Relaxed structures from a DFT study of the aqueous cleavage of the Si-O bond of Si(OH)2F-OSiH3 (a cluster model of SiO2) by water (helped by H2SO4); 3 further explicit waters, its parts already together

They can include metastable forms and fragments. Learned potentials proposed many of the starting structures.

The reactants' complex (1 F, 15 H, 11 O, 1 S and 2 Si atoms, singlet), relaxed in B3LYP-D4 in a continuum of water:
30
pbc="F F F"
O -0.586 -0.426 -1.873
Si -1.692 -0.413 -0.687
O -1.395 0.719 0.449
F -3.059 -0.04 -1.442
O -1.927 -1.808 0.058
Si -1.537 -3.301 0.644
O -0.271 2.145 -3.064
O -0.573 -0.142 2.807
S 0.941 -0.607 2.665
O 1.214 -1.287 3.912
O 1.736 0.626 2.496
O 1.009 -1.457 1.476
O -0.043 2.827 -0.498
O 1.913 -0.673 -0.958
O 2.146 1.659 0.161
H -0.427 1.202 -2.843
H -0.964 1.574 0.17
H -1.411 -3.237 2.114
H -2.649 -4.213 0.283
H -0.284 -3.78 0.022
H 1.306 2.189 -0.1
H -1.064 2.427 -3.546
H -0.908 0.237 1.939
H 0.37 -0.564 -1.632
H -0.157 2.745 -1.488
H -0.193 3.755 -0.259
H 2.622 -1.168 -1.396
H 1.734 -1.117 -0.093
H 2.16 0.826 -0.417
H 1.99 1.303 1.102

The products' complex (1 F, 15 H, 11 O, 1 S and 2 Si atoms, singlet), relaxed in B3LYP-D4 in a continuum of water:
30
pbc="F F F"
O -2.055 -0.987 1.418
Si -2.116 0.563 0.993
O -1.923 0.829 -0.615
F -3.589 1.028 1.427
O 0.656 -1.476 -1.807
Si -0.169 -1.457 -3.249
O -1.056 1.523 1.754
O 1.759 0.736 -0.652
S 1.319 2.121 -0.923
O 0.093 1.989 -1.926
O 2.293 2.899 -1.646
O 0.805 2.757 0.292
O 1.842 -0.692 1.566
O 0.108 -2.373 0.658
O 0.737 0.444 3.535
H -1.275 -1.548 1.159
H -2.387 0.27 -1.26
H -1.5 -0.817 -3.095
H -0.345 -2.874 -3.636
H 0.606 -0.726 -4.28
H -0.382 2.035 1.233
H 0.016 0.918 3.06
H 1.85 -0.051 0.795
H -0.696 1.579 -1.465
H 1.277 1.133 3.953
H 1.193 -1.43 1.29
H 0.247 -2.212 -0.312
H 0.188 -3.328 0.808
H 1.069 -0.644 -1.471
H 1.435 -0.208 2.395

An intermediate (1 F, 15 H, 11 O, 1 S and 2 Si atoms, singlet), relaxed in B3LYP-D4 in a continuum of water:
30
pbc="F F F"
O -0.586 0.455 2.579
Si -0.408 -0.917 1.668
O -1.275 -1.131 0.228
F -1.564 -1.789 2.542
O 0.788 -2.004 1.962
Si 2.427 -2.131 2.054
O 0.811 0.13 0.669
O 0.178 0.549 -3.239
S 0.66 -0.78 -2.833
O 1.592 -0.696 -1.701
O -0.604 -1.583 -2.3
O 1.144 -1.562 -3.947
O 0.612 2.782 0.382
O -2.782 1.077 -0.598
O -0.912 2.342 -1.714
H -1.226 0.372 3.301
H -1.997 -1.773 0.333
H 2.995 -1.007 2.837
H 3.03 -2.14 0.7
H 2.732 -3.41 2.734
H 1.119 -0.178 -0.231
H 0.707 1.12 0.633
H -0.827 -1.355 -1.345
H -3.476 0.78 -1.208
H 1.468 3.218 0.239
H 0.174 3.284 1.09
H -2.314 0.261 -0.307
H -1.727 1.848 -1.286
H -0.296 2.577 -0.951
H -0.441 1.657 -2.292

An intermediate (1 F, 15 H, 11 O, 1 S and 2 Si atoms, singlet), relaxed in B3LYP-D4 in a continuum of water:
30
pbc="F F F"
O 1.391 1.429 -0.182
Si 1.504 0.611 1.304
O 2.987 0.097 1.862
F 1.653 2.121 2.102
O 1.294 -0.927 0.445
Si 2.469 -1.943 -0.133
O -1.038 -1.657 -0.241
O -2.878 -0.159 0.786
S -2.98 1.309 0.825
O -2.049 1.791 2.008
O -2.46 1.919 -0.409
O -4.297 1.792 1.175
O -0.896 -1.185 -2.822
O -0.458 1.253 -1.888
O 0.084 0.344 2.186
H 1.5 2.39 -0.095
H 3.473 0.751 2.386
H 1.79 -2.85 -1.092
H 3.531 -1.195 -0.845
H 3.072 -2.761 0.946
H -0.582 0.343 -2.294
H -1.735 -1.033 0.151
H 0.341 1.241 -1.226
H -1.067 -1.565 -1.242
H -1.185 1.251 2.066
H -1.676 -1.282 -3.394
H -0.096 -1.335 0.054
H -1.276 1.464 -1.325
H -0.17 -1.646 -3.275
H -0.244 -0.568 2.17

An intermediate (1 F, 15 H, 11 O, 1 S and 2 Si atoms, singlet), relaxed in B3LYP-D4 in a continuum of water:
30
pbc="F F F"
O 0.598 1.23 0.175
Si 1.038 0.117 1.34
O 2.504 0.193 2.093
F 0.19 0.949 2.509
O 2.007 -0.84 -0.022
Si 3.659 -1.223 -0.044
O -2.001 -0.826 -1.692
O -2.452 1.852 -1.393
S -2.616 2.515 -0.097
O -2.982 1.554 0.962
O -1.197 3.1 0.299
O -3.48 3.676 -0.125
O -2.422 -0.969 0.838
O 0.633 -1.51 -2.015
O 0.06 -1.233 1.524
H -0.487 2.375 0.276
H 2.527 0.646 2.949
H 3.839 -1.947 -1.322
H 4.467 0.011 -0.038
H 3.987 -2.103 1.094
H -0.318 -1.245 -1.924
H -2.162 0.151 -1.706
H 0.946 1.121 -0.722
H -2.621 -1.215 -2.328
H -2.324 -1.081 -0.174
H -2.656 0.017 0.947
H 1.44 -1.122 -0.86
H 0.952 -1.064 -2.816
H -1.479 -1.091 1.202
H 0.35 -2.039 1.069
